Relaxed structures from a DFT study of these cases:
- a 2-atom Nb cluster on bare TiN(100)
- a single Nb adatom on bare TiN(100)
- a 3-atom Nb cluster on bare TiN(100)
- a 4-atom Nb cluster on bare TiN(100)
- a 5-atom Nb cluster on bare TiN(100)
- a 6-atom Nb cluster on bare TiN(100)

They can include metastable forms and reference structures, such as a clean host or a free molecule. Learned potentials proposed many of the starting structures, and made any amorphous part.

A slab (N52Nb6Ti52, net moment 2.7 μB), relaxed in r2SCAN+rVV10 with the first 52 atoms held:
110
Lattice="10.77 0 0 0 10.77 0 0 0 24.9" pbc="T T F"
N 0 0 2
Ti 2.071 0.414 2
N 4.142 0.828 2
Ti 6.214 1.243 2
N 8.285 1.657 2
Ti 10.356 2.071 2
N 1.657 2.485 2
Ti 3.728 2.9 2
N 5.799 3.314 2
Ti 7.87 3.728 2
N 9.942 4.142 2
Ti 1.243 4.556 2
N 3.314 4.971 2
Ti 5.385 5.385 2
N 7.456 5.799 2
Ti 9.527 6.214 2
N 0.828 6.628 2
Ti 2.9 7.042 2
N 4.971 7.456 2
Ti 7.042 7.87 2
N 9.113 8.285 2
Ti 0.414 8.699 2
N 2.485 9.113 2
Ti 4.556 9.527 2
N 6.628 9.942 2
Ti 8.699 10.356 2
Ti 0 0 4.112
N 2.071 0.414 4.112
Ti 4.142 0.828 4.112
N 6.214 1.243 4.112
Ti 8.285 1.657 4.112
N 10.356 2.071 4.112
Ti 1.657 2.485 4.112
N 3.728 2.9 4.112
Ti 5.799 3.314 4.112
N 7.87 3.728 4.112
Ti 9.942 4.142 4.112
N 1.243 4.556 4.112
Ti 3.314 4.971 4.112
N 5.385 5.385 4.112
Ti 7.456 5.799 4.112
N 9.527 6.214 4.112
Ti 0.828 6.628 4.112
N 2.9 7.042 4.112
Ti 4.971 7.456 4.112
N 7.042 7.87 4.112
Ti 9.113 8.285 4.112
N 0.414 8.699 4.112
Ti 2.485 9.113 4.112
N 4.556 9.527 4.112
Ti 6.628 9.942 4.112
N 8.699 10.356 4.112
N 4.142 0.828 6.241
N 8.285 1.661 6.203
N 1.666 2.496 6.245
Ti 3.74 2.897 6.205
Ti 1.233 4.564 6.213
N 3.316 4.979 6.23
Ti 5.395 5.376 6.206
Ti 9.527 6.213 6.228
Ti 2.89 7.051 6.206
N 4.968 7.448 6.23
Ti 7.051 7.863 6.213
Ti 4.544 9.53 6.205
N 6.619 9.931 6.245
N -0.001 10.766 6.203
Ti 2.082 0.417 6.263
Ti 6.203 1.24 6.263
Ti 10.369 2.075 6.262
N 5.808 3.316 6.261
Ti 7.883 3.716 6.294
N 9.944 4.146 6.269
N 7.459 5.791 6.255
N 0.825 6.636 6.255
N 9.11 8.28 6.269
Ti 0.402 8.71 6.294
N 2.477 9.111 6.261
Ti 8.686 10.352 6.262
Ti 3.317 5.005 8.227
Ti 4.968 7.422 8.227
Ti 0.003 0.004 8.276
N 2.09 0.427 8.3
Ti 4.143 0.828 8.282
N 6.195 1.23 8.3
Ti 8.281 1.652 8.275
N 10.391 2.079 8.308
Ti 1.728 2.588 8.299
N 3.731 2.938 8.342
Ti 5.744 3.375 8.33
Ti 9.985 4.217 8.334
Ti 7.443 5.827 8.264
Ti 0.841 6.6 8.264
Ti 9.07 8.21 8.334
Ti 2.54 9.052 8.331
N 4.554 9.489 8.342
Ti 6.556 9.839 8.298
N 8.664 10.348 8.307
N 7.883 3.72 8.436
N 1.264 4.585 8.392
N 5.378 5.388 8.388
N 9.527 6.213 8.413
N 2.906 7.039 8.388
N 7.021 7.842 8.391
N 0.402 8.707 8.437
Nb 1.995 0.384 10.341
Nb 6.287 1.275 10.341
Nb 10.413 1.778 10.368
Nb 8.641 10.649 10.368
Nb 7.971 3.014 10.493
Nb 0.313 9.412 10.492

A slab (N52Nb6Ti52, net moment 0.6 μB), relaxed in r2SCAN+rVV10 with the first 52 atoms held:
110
Lattice="10.77 0 0 0 10.77 0 0 0 24.9" pbc="T T F"
N 0 0 2
Ti 2.071 0.414 2
N 4.142 0.828 2
Ti 6.214 1.243 2
N 8.285 1.657 2
Ti 10.356 2.071 2
N 1.657 2.485 2
Ti 3.728 2.9 2
N 5.799 3.314 2
Ti 7.87 3.728 2
N 9.942 4.142 2
Ti 1.243 4.556 2
N 3.314 4.971 2
Ti 5.385 5.385 2
N 7.456 5.799 2
Ti 9.527 6.214 2
N 0.828 6.628 2
Ti 2.9 7.042 2
N 4.971 7.456 2
Ti 7.042 7.87 2
N 9.113 8.285 2
Ti 0.414 8.699 2
N 2.485 9.113 2
Ti 4.556 9.527 2
N 6.628 9.942 2
Ti 8.699 10.356 2
Ti 0 0 4.112
N 2.071 0.414 4.112
Ti 4.142 0.828 4.112
N 6.214 1.243 4.112
Ti 8.285 1.657 4.112
N 10.356 2.071 4.112
Ti 1.657 2.485 4.112
N 3.728 2.9 4.112
Ti 5.799 3.314 4.112
N 7.87 3.728 4.112
Ti 9.942 4.142 4.112
N 1.243 4.556 4.112
Ti 3.314 4.971 4.112
N 5.385 5.385 4.112
Ti 7.456 5.799 4.112
N 9.527 6.214 4.112
Ti 0.828 6.628 4.112
N 2.9 7.042 4.112
Ti 4.971 7.456 4.112
N 7.042 7.87 4.112
Ti 9.113 8.285 4.112
N 0.414 8.699 4.112
Ti 2.485 9.113 4.112
N 4.556 9.527 4.112
Ti 6.628 9.942 4.112
N 8.699 10.356 4.112
Ti 2.061 0.42 6.218
N 4.142 0.825 6.23
Ti 6.222 1.247 6.211
Ti 3.716 2.902 6.215
N 5.796 3.311 6.233
N 9.942 4.142 6.217
N 3.317 4.973 6.233
Ti 5.397 5.383 6.216
Ti 2.891 7.038 6.211
N 4.971 7.46 6.23
Ti 7.052 7.865 6.217
Ti 0.41 8.691 6.219
N 2.485 9.116 6.231
Ti 4.556 9.527 6.201
N 6.628 9.938 6.231
Ti 8.703 10.364 6.219
N 10.768 0.002 6.258
N 8.286 1.656 6.256
Ti 10.351 2.09 6.308
N 1.654 2.484 6.256
Ti 7.868 3.727 6.269
Ti 1.245 4.558 6.269
N 7.459 5.8 6.256
Ti 9.532 6.195 6.308
N 0.827 6.629 6.256
N 9.115 8.283 6.257
Ti 4.162 0.801 8.226
Ti 5.729 3.281 8.249
Ti 3.384 5.004 8.248
Ti 4.952 7.484 8.226
Ti 2.505 9.138 8.229
Ti 6.608 9.917 8.229
Ti 8.232 1.545 8.31
Ti 1.743 2.4 8.31
N 7.836 3.721 8.305
Ti 9.942 4.142 8.313
N 1.278 4.564 8.305
Ti 7.37 5.885 8.31
Ti 0.881 6.74 8.31
Ti 9.097 8.332 8.263
Ti 0.016 10.723 8.263
N 2.087 0.399 8.393
N 6.195 1.214 8.364
N 3.741 2.879 8.374
N 5.372 5.406 8.374
N 2.919 7.07 8.364
N 7.026 7.885 8.393
N 0.424 8.717 8.399
N 4.556 9.527 8.371
N 8.689 10.338 8.399
N 10.356 2.054 8.452
N 9.527 6.231 8.452
Nb 7.869 3.738 10.34
Nb 1.244 4.546 10.34
Nb 10.239 2.638 10.55
Nb 9.644 5.646 10.55
Nb 8.88 3.935 12.797
Nb 0.233 4.349 12.797

A slab (N52Nb6Ti52, net moment 1.5 μB), relaxed in r2SCAN+rVV10 with the first 52 atoms held:
110
Lattice="10.77 0 0 0 10.77 0 0 0 24.9" pbc="T T F"
N 0 0 2
Ti 2.071 0.414 2
N 4.142 0.828 2
Ti 6.214 1.243 2
N 8.285 1.657 2
Ti 10.356 2.071 2
N 1.657 2.485 2
Ti 3.728 2.9 2
N 5.799 3.314 2
Ti 7.87 3.728 2
N 9.942 4.142 2
Ti 1.243 4.556 2
N 3.314 4.971 2
Ti 5.385 5.385 2
N 7.456 5.799 2
Ti 9.527 6.214 2
N 0.828 6.628 2
Ti 2.9 7.042 2
N 4.971 7.456 2
Ti 7.042 7.87 2
N 9.113 8.285 2
Ti 0.414 8.699 2
N 2.485 9.113 2
Ti 4.556 9.527 2
N 6.628 9.942 2
Ti 8.699 10.356 2
Ti 0 0 4.112
N 2.071 0.414 4.112
Ti 4.142 0.828 4.112
N 6.214 1.243 4.112
Ti 8.285 1.657 4.112
N 10.356 2.071 4.112
Ti 1.657 2.485 4.112
N 3.728 2.9 4.112
Ti 5.799 3.314 4.112
N 7.87 3.728 4.112
Ti 9.942 4.142 4.112
N 1.243 4.556 4.112
Ti 3.314 4.971 4.112
N 5.385 5.385 4.112
Ti 7.456 5.799 4.112
N 9.527 6.214 4.112
Ti 0.828 6.628 4.112
N 2.9 7.042 4.112
Ti 4.971 7.456 4.112
N 7.042 7.87 4.112
Ti 9.113 8.285 4.112
N 0.414 8.699 4.112
Ti 2.485 9.113 4.112
N 4.556 9.527 4.112
Ti 6.628 9.942 4.112
N 8.699 10.356 4.112
Ti 2.071 0.419 6.207
N 4.139 0.828 6.25
Ti 6.21 1.255 6.203
Ti 10.354 2.088 6.213
N 5.801 3.315 6.224
N 7.46 5.798 6.249
Ti 9.533 6.194 6.212
N 4.972 7.461 6.248
Ti 7.036 7.855 6.202
N 9.114 8.287 6.23
Ti 0.427 8.688 6.204
Ti 4.545 9.519 6.203
N 6.629 9.943 6.227
Ti 8.7 10.369 6.199
N 10.768 10.769 6.232
N 8.284 1.661 6.254
N 1.655 2.484 6.258
Ti 3.722 2.912 6.3
Ti 7.861 3.734 6.317
N 9.938 4.141 6.261
Ti 1.243 4.554 6.313
N 3.31 4.97 6.258
Ti 5.38 5.388 6.277
N 0.83 6.627 6.258
Ti 2.907 7.024 6.311
N 2.484 9.109 6.253
Ti 9.105 8.316 8.22
Ti 6.642 9.959 8.217
Ti 10.756 10.753 8.224
Ti 4.155 0.766 8.284
N 6.218 1.192 8.321
Ti 8.303 1.599 8.292
Ti 1.617 2.389 8.34
N 3.725 2.877 8.341
Ti 5.807 3.242 8.314
Ti 9.937 4.13 8.337
N 1.238 4.547 8.335
N 5.383 5.408 8.291
Ti 7.523 5.87 8.327
Ti 0.753 6.688 8.341
N 2.902 7.051 8.339
Ti 5.022 7.566 8.308
Ti 2.457 9.157 8.29
N 2.051 0.389 8.383
N 10.353 2.036 8.358
N 7.867 3.73 8.396
Ti 3.317 4.97 8.434
N 9.524 6.255 8.357
N 7.059 7.899 8.373
N 0.388 8.716 8.367
N 4.569 9.544 8.381
N 8.698 10.355 8.381
Nb 5.552 5.4 10.332
Nb 3.817 2.894 10.418
Nb 7.35 3.674 10.38
Nb 1.165 4.502 10.374
Nb 2.852 7.065 10.392
Nb 3.281 4.973 11.597

A slab (N52Nb6Ti52, net moment 1.5 μB), relaxed in RPBE with the first 52 atoms held:
110
Lattice="10.77 0 0 0 10.77 0 0 0 24.9" pbc="T T F"
N 0 0 2
Ti 2.071 0.414 2
N 4.142 0.828 2
Ti 6.214 1.243 2
N 8.285 1.657 2
Ti 10.356 2.071 2
N 1.657 2.485 2
Ti 3.728 2.9 2
N 5.799 3.314 2
Ti 7.87 3.728 2
N 9.942 4.142 2
Ti 1.243 4.556 2
N 3.314 4.971 2
Ti 5.385 5.385 2
N 7.456 5.799 2
Ti 9.527 6.214 2
N 0.828 6.628 2
Ti 2.9 7.042 2
N 4.971 7.456 2
Ti 7.042 7.87 2
N 9.113 8.285 2
Ti 0.414 8.699 2
N 2.485 9.113 2
Ti 4.556 9.527 2
N 6.628 9.942 2
Ti 8.699 10.356 2
Ti 0 0 4.112
N 2.071 0.414 4.112
Ti 4.142 0.828 4.112
N 6.214 1.243 4.112
Ti 8.285 1.657 4.112
N 10.356 2.071 4.112
Ti 1.657 2.485 4.112
N 3.728 2.9 4.112
Ti 5.799 3.314 4.112
N 7.87 3.728 4.112
Ti 9.942 4.142 4.112
N 1.243 4.556 4.112
Ti 3.314 4.971 4.112
N 5.385 5.385 4.112
Ti 7.456 5.799 4.112
N 9.527 6.214 4.112
Ti 0.828 6.628 4.112
N 2.9 7.042 4.112
Ti 4.971 7.456 4.112
N 7.042 7.87 4.112
Ti 9.113 8.285 4.112
N 0.414 8.699 4.112
Ti 2.485 9.113 4.112
N 4.556 9.527 4.112
Ti 6.628 9.942 4.112
N 8.699 10.356 4.112
Ti 3.739 2.901 6.247
Ti 5.395 5.378 6.246
Ti 2.89 7.049 6.246
Ti 4.546 9.526 6.247
Ti 2.08 0.415 6.305
N 4.142 0.828 6.275
Ti 6.205 1.242 6.305
N 8.286 1.662 6.25
Ti 10.368 2.073 6.308
N 1.664 2.496 6.285
N 5.809 3.316 6.3
Ti 7.88 3.72 6.347
N 9.944 4.145 6.31
Ti 1.233 4.567 6.258
N 3.316 4.979 6.264
N 7.46 5.791 6.292
Ti 9.527 6.213 6.275
N 0.825 6.636 6.292
N 4.968 7.448 6.264
Ti 7.051 7.86 6.259
N 9.111 8.281 6.31
Ti 0.404 8.707 6.347
N 2.476 9.111 6.3
N 6.621 9.931 6.285
Ti 8.687 10.354 6.308
N 10.769 10.765 6.251
Ti 0.003 0.003 8.347
Ti 4.142 0.828 8.333
Ti 8.281 1.654 8.346
Ti 3.316 5.004 8.289
Ti 7.445 5.827 8.33
Ti 0.839 6.6 8.329
Ti 4.969 7.423 8.289
N 2.09 0.424 8.383
N 6.195 1.233 8.383
N 10.39 2.078 8.398
Ti 1.728 2.588 8.359
N 3.731 2.938 8.43
Ti 5.743 3.378 8.395
Ti 9.982 4.218 8.397
Ti 9.073 8.209 8.397
Ti 2.542 9.049 8.395
N 4.553 9.489 8.43
Ti 6.556 9.839 8.359
N 8.665 10.349 8.398
N 1.264 4.584 8.485
N 5.378 5.391 8.479
N 9.527 6.213 8.513
N 2.906 7.036 8.479
N 7.021 7.843 8.485
N 7.882 3.722 8.552
N 0.403 8.705 8.551
Nb 2.031 0.375 10.44
Nb 6.253 1.282 10.44
Nb 10.41 1.775 10.473
Nb 8.644 10.653 10.473
Nb 7.947 3.004 10.629
Nb 0.337 9.423 10.628

A slab (N52Nb6Ti52, net moment 0.6 μB), relaxed in PBEsol with the first 52 atoms held:
110
Lattice="10.77 0 0 0 10.77 0 0 0 24.9" pbc="T T F"
N 0 0 2
Ti 2.071 0.414 2
N 4.142 0.828 2
Ti 6.214 1.243 2
N 8.285 1.657 2
Ti 10.356 2.071 2
N 1.657 2.485 2
Ti 3.728 2.9 2
N 5.799 3.314 2
Ti 7.87 3.728 2
N 9.942 4.142 2
Ti 1.243 4.556 2
N 3.314 4.971 2
Ti 5.385 5.385 2
N 7.456 5.799 2
Ti 9.527 6.214 2
N 0.828 6.628 2
Ti 2.9 7.042 2
N 4.971 7.456 2
Ti 7.042 7.87 2
N 9.113 8.285 2
Ti 0.414 8.699 2
N 2.485 9.113 2
Ti 4.556 9.527 2
N 6.628 9.942 2
Ti 8.699 10.356 2
Ti 0 0 4.112
N 2.071 0.414 4.112
Ti 4.142 0.828 4.112
N 6.214 1.243 4.112
Ti 8.285 1.657 4.112
N 10.356 2.071 4.112
Ti 1.657 2.485 4.112
N 3.728 2.9 4.112
Ti 5.799 3.314 4.112
N 7.87 3.728 4.112
Ti 9.942 4.142 4.112
N 1.243 4.556 4.112
Ti 3.314 4.971 4.112
N 5.385 5.385 4.112
Ti 7.456 5.799 4.112
N 9.527 6.214 4.112
Ti 0.828 6.628 4.112
N 2.9 7.042 4.112
Ti 4.971 7.456 4.112
N 7.042 7.87 4.112
Ti 9.113 8.285 4.112
N 0.414 8.699 4.112
Ti 2.485 9.113 4.112
N 4.556 9.527 4.112
Ti 6.628 9.942 4.112
N 8.699 10.356 4.112
Ti 2.081 0.415 6.237
N 4.142 0.829 6.221
Ti 6.204 1.242 6.236
N 8.285 1.661 6.181
Ti 10.369 2.074 6.233
N 1.666 2.499 6.225
Ti 3.74 2.897 6.189
N 5.807 3.317 6.241
N 9.945 4.148 6.246
Ti 1.234 4.567 6.194
N 3.317 4.979 6.21
Ti 5.395 5.376 6.187
N 7.459 5.792 6.234
Ti 9.527 6.213 6.209
N 0.826 6.636 6.234
Ti 2.889 7.051 6.187
N 4.968 7.448 6.21
Ti 7.05 7.86 6.194
N 9.109 8.279 6.246
N 2.477 9.11 6.241
Ti 4.544 9.53 6.189
N 6.619 9.928 6.225
Ti 8.685 10.353 6.233
N 0 10.766 6.181
Ti 7.881 3.718 6.277
Ti 0.404 8.709 6.277
Ti 10.767 0.006 8.219
Ti 4.142 0.829 8.236
Ti 8.288 1.651 8.219
Ti 1.727 2.592 8.249
Ti 3.316 5.003 8.19
Ti 7.446 5.828 8.227
Ti 0.839 6.599 8.227
Ti 4.969 7.424 8.19
Ti 6.557 9.835 8.249
N 2.086 0.425 8.275
N 6.199 1.232 8.275
N 10.391 2.078 8.279
N 3.731 2.939 8.326
Ti 5.74 3.378 8.282
Ti 9.984 4.221 8.28
Ti 9.071 8.206 8.28
Ti 2.544 9.049 8.282
N 4.553 9.488 8.326
N 8.663 10.349 8.279
N 7.886 3.711 8.426
N 1.263 4.586 8.364
N 5.379 5.39 8.36
N 9.527 6.213 8.391
N 2.906 7.037 8.36
N 7.022 7.841 8.364
N 0.399 8.716 8.426
Nb 1.992 0.372 10.282
Nb 6.293 1.285 10.282
Nb 10.401 1.763 10.306
Nb 8.653 10.665 10.305
Nb 7.97 3 10.444
Nb 0.315 9.428 10.444

A slab (N52Nb6Ti52, net moment 0.9 μB), relaxed in RPBE with the first 52 atoms held:
110
Lattice="10.77 0 0 0 10.77 0 0 0 24.9" pbc="T T F"
N 0 0 2
Ti 2.071 0.414 2
N 4.142 0.828 2
Ti 6.214 1.243 2
N 8.285 1.657 2
Ti 10.356 2.071 2
N 1.657 2.485 2
Ti 3.728 2.9 2
N 5.799 3.314 2
Ti 7.87 3.728 2
N 9.942 4.142 2
Ti 1.243 4.556 2
N 3.314 4.971 2
Ti 5.385 5.385 2
N 7.456 5.799 2
Ti 9.527 6.214 2
N 0.828 6.628 2
Ti 2.9 7.042 2
N 4.971 7.456 2
Ti 7.042 7.87 2
N 9.113 8.285 2
Ti 0.414 8.699 2
N 2.485 9.113 2
Ti 4.556 9.527 2
N 6.628 9.942 2
Ti 8.699 10.356 2
Ti 0 0 4.112
N 2.071 0.414 4.112
Ti 4.142 0.828 4.112
N 6.214 1.243 4.112
Ti 8.285 1.657 4.112
N 10.356 2.071 4.112
Ti 1.657 2.485 4.112
N 3.728 2.9 4.112
Ti 5.799 3.314 4.112
N 7.87 3.728 4.112
Ti 9.942 4.142 4.112
N 1.243 4.556 4.112
Ti 3.314 4.971 4.112
N 5.385 5.385 4.112
Ti 7.456 5.799 4.112
N 9.527 6.214 4.112
Ti 0.828 6.628 4.112
N 2.9 7.042 4.112
Ti 4.971 7.456 4.112
N 7.042 7.87 4.112
Ti 9.113 8.285 4.112
N 0.414 8.699 4.112
Ti 2.485 9.113 4.112
N 4.556 9.527 4.112
Ti 6.628 9.942 4.112
N 8.699 10.356 4.112
Ti 2.068 0.418 6.249
Ti 6.212 1.255 6.246
Ti 7.037 7.857 6.243
Ti 0.424 8.69 6.247
Ti 4.548 9.518 6.245
Ti 8.7 10.368 6.237
N 4.139 0.828 6.287
N 8.283 1.661 6.292
Ti 10.354 2.085 6.259
N 1.655 2.484 6.302
N 5.799 3.316 6.268
N 9.938 4.141 6.303
N 3.31 4.97 6.309
Ti 5.38 5.388 6.329
N 7.459 5.798 6.291
Ti 9.533 6.197 6.257
N 0.831 6.626 6.302
N 4.972 7.459 6.29
N 9.114 8.288 6.263
N 2.484 9.108 6.291
N 6.629 9.944 6.26
N 10.767 10.768 6.266
Ti 3.722 2.912 6.355
Ti 7.862 3.733 6.372
Ti 1.243 4.553 6.368
Ti 2.906 7.025 6.368
Ti 4.152 0.765 8.333
Ti 9.105 8.315 8.281
Ti 2.458 9.157 8.344
Ti 6.641 9.958 8.277
Ti 10.756 10.755 8.287
N 6.215 1.193 8.416
Ti 8.3 1.597 8.353
Ti 1.615 2.385 8.414
N 3.725 2.876 8.437
Ti 5.805 3.242 8.383
Ti 9.936 4.13 8.395
N 1.234 4.547 8.426
N 5.386 5.408 8.376
Ti 7.525 5.87 8.396
N 9.526 6.256 8.448
Ti 0.752 6.691 8.413
N 2.902 7.051 8.434
Ti 5.024 7.569 8.376
N 2.051 0.388 8.478
N 10.351 2.036 8.456
N 7.866 3.728 8.493
Ti 3.316 4.97 8.516
N 7.06 7.9 8.466
N 0.389 8.717 8.457
N 4.567 9.544 8.475
N 8.698 10.354 8.464
Nb 5.548 5.404 10.438
Nb 3.821 2.894 10.538
Nb 7.361 3.682 10.495
Nb 1.166 4.502 10.489
Nb 2.848 7.061 10.509
Nb 3.277 4.972 11.761

A slab (N52Nb6Ti52), relaxed in PBEsol with the first 52 atoms held:
110
Lattice="10.77 0 0 0 10.77 0 0 0 24.9" pbc="T T F"
N 0 0 2
Ti 2.071 0.414 2
N 4.142 0.828 2
Ti 6.214 1.243 2
N 8.285 1.657 2
Ti 10.356 2.071 2
N 1.657 2.485 2
Ti 3.728 2.9 2
N 5.799 3.314 2
Ti 7.87 3.728 2
N 9.942 4.142 2
Ti 1.243 4.556 2
N 3.314 4.971 2
Ti 5.385 5.385 2
N 7.456 5.799 2
Ti 9.527 6.214 2
N 0.828 6.628 2
Ti 2.9 7.042 2
N 4.971 7.456 2
Ti 7.042 7.87 2
N 9.113 8.285 2
Ti 0.414 8.699 2
N 2.485 9.113 2
Ti 4.556 9.527 2
N 6.628 9.942 2
Ti 8.699 10.356 2
Ti 0 0 4.112
N 2.071 0.414 4.112
Ti 4.142 0.828 4.112
N 6.214 1.243 4.112
Ti 8.285 1.657 4.112
N 10.356 2.071 4.112
Ti 1.657 2.485 4.112
N 3.728 2.9 4.112
Ti 5.799 3.314 4.112
N 7.87 3.728 4.112
Ti 9.942 4.142 4.112
N 1.243 4.556 4.112
Ti 3.314 4.971 4.112
N 5.385 5.385 4.112
Ti 7.456 5.799 4.112
N 9.527 6.214 4.112
Ti 0.828 6.628 4.112
N 2.9 7.042 4.112
Ti 4.971 7.456 4.112
N 7.042 7.87 4.112
Ti 9.113 8.285 4.112
N 0.414 8.699 4.112
Ti 2.485 9.113 4.112
N 4.556 9.527 4.112
Ti 6.628 9.942 4.112
N 8.699 10.356 4.112
Ti 2.068 0.418 6.188
N 4.139 0.825 6.226
Ti 6.213 1.254 6.188
N 8.283 1.659 6.233
Ti 10.351 2.085 6.198
N 1.653 2.482 6.237
N 5.799 3.314 6.2
N 9.938 4.141 6.241
N 3.309 4.97 6.237
N 7.461 5.8 6.229
Ti 9.535 6.196 6.196
N 0.829 6.628 6.237
N 4.974 7.462 6.228
Ti 7.037 7.857 6.184
N 9.114 8.288 6.209
Ti 0.425 8.69 6.188
N 2.483 9.11 6.23
Ti 4.548 9.517 6.186
N 6.63 9.944 6.206
Ti 8.7 10.368 6.178
N 10.767 10.768 6.211
Ti 3.72 2.912 6.274
Ti 7.862 3.735 6.291
Ti 1.244 4.554 6.287
Ti 5.379 5.388 6.251
Ti 2.906 7.023 6.288
Ti 4.153 0.764 8.226
Ti 8.301 1.6 8.245
Ti 9.107 8.312 8.185
Ti 2.458 9.156 8.235
Ti 6.64 9.959 8.182
Ti 10.758 10.755 8.189
N 6.214 1.193 8.315
N 10.354 2.037 8.346
Ti 1.615 2.381 8.291
N 3.722 2.877 8.316
Ti 5.798 3.238 8.254
Ti 9.941 4.131 8.274
N 1.236 4.545 8.311
N 5.384 5.408 8.259
Ti 7.529 5.87 8.278
N 9.527 6.258 8.338
Ti 0.75 6.691 8.292
N 2.903 7.047 8.317
Ti 5.026 7.569 8.261
N 7.06 7.899 8.348
N 0.39 8.717 8.342
N 8.698 10.355 8.345
N 2.051 0.387 8.358
N 7.861 3.73 8.374
Ti 3.316 4.967 8.37
N 4.568 9.543 8.356
Nb 7.341 3.679 10.322
Nb 1.185 4.508 10.327
Nb 5.538 5.383 10.271
Nb 2.856 7.044 10.341
Nb 3.826 2.904 10.363
Nb 3.284 4.966 11.544
